Relaxed point defects in Sc4Ni2In5 (Pbam)

Each is one defect in a periodic cell, named by the atoms that it adds and removes. Nearby atoms may have rearranged, and its site needn't be the most stable one. Unless it was free, the lattice is the bulk crystal's, which may come from another functional.

One interstitial H atom (HIn30Ni12Sc24), relaxed in r2SCAN with the lattice free:
67
Lattice="-7.3785 0.0035 -3.3325 14.7595 -0.0057 -3.3382 0.0074 -17.984 0.0023" pbc="T T T"
In 7.388 -17.982 -5.006
In 4.72 -16.709 -5.008
In 7.414 -15.029 -5.011
Ni 2.835 -14.547 -5.004
Ni 10.213 -14.549 -5.014
Ni 6.524 -12.424 -5.016
In 3.726 -11.944 -5.01
In 1.032 -10.268 -5.006
In 8.411 -10.27 -5.001
In 3.701 -8.991 -4.995
In 6.363 -7.713 -4.996
In 3.669 -6.038 -4.999
In 11.042 -6.039 -4.996
Ni 0.866 -5.559 -5.001
Ni 8.246 -5.561 -4.98
Ni 4.558 -3.432 -4.995
In 7.354 -2.947 -4.981
In 2.669 -1.267 -5.008
In 10.048 -1.273 -5.005
Sc -5.166 -16.483 -3.336
Sc 2.213 -16.484 -3.337
Sc 9.591 -16.483 -3.34
Sc -2.397 -14.054 -3.34
Sc 4.984 -14.058 -3.344
Sc 12.359 -14.062 -3.345
Sc -6.086 -12.908 -3.339
Sc 1.293 -12.915 -3.342
Sc 8.67 -12.919 -3.344
Sc -1.477 -10.484 -3.338
Sc 5.904 -10.491 -3.337
Sc 13.286 -10.482 -3.34
Sc -5.888 -7.53 -3.335
Sc 1.482 -7.5 -3.348
Sc 8.865 -7.501 -3.325
H -6.522 -5.493 -3.333
Sc -1.289 -5.065 -3.343
Sc 6.097 -5.069 -3.326
Sc 13.456 -5.048 -3.335
Sc -4.967 -3.905 -3.335
Sc 2.403 -3.922 -3.345
Sc 9.789 -3.924 -3.329
Sc -2.21 -1.485 -3.344
Sc 5.172 -1.485 -3.339
Sc 12.557 -1.504 -3.343
In 0.005 -17.979 -1.67
In 7.386 -17.981 -1.672
In -2.661 -16.706 -1.668
In 4.719 -16.706 -1.671
In 0.035 -15.025 -1.672
In 7.413 -15.03 -1.675
Ni 2.833 -14.547 -1.672
Ni -0.856 -12.42 -1.669
Ni 6.523 -12.427 -1.669
In -3.653 -11.941 -1.669
In 3.725 -11.947 -1.675
In 1.029 -10.268 -1.675
In -3.682 -8.986 -1.676
In 3.694 -8.994 -1.676
In -1.021 -7.71 -1.677
In 6.354 -7.719 -1.673
In 3.657 -6.039 -1.679
Ni 0.862 -5.559 -1.692
Ni -2.828 -3.429 -1.675
Ni 4.548 -3.432 -1.675
In -0.03 -2.945 -1.693
In 7.351 -2.949 -1.671
In 2.663 -1.271 -1.678
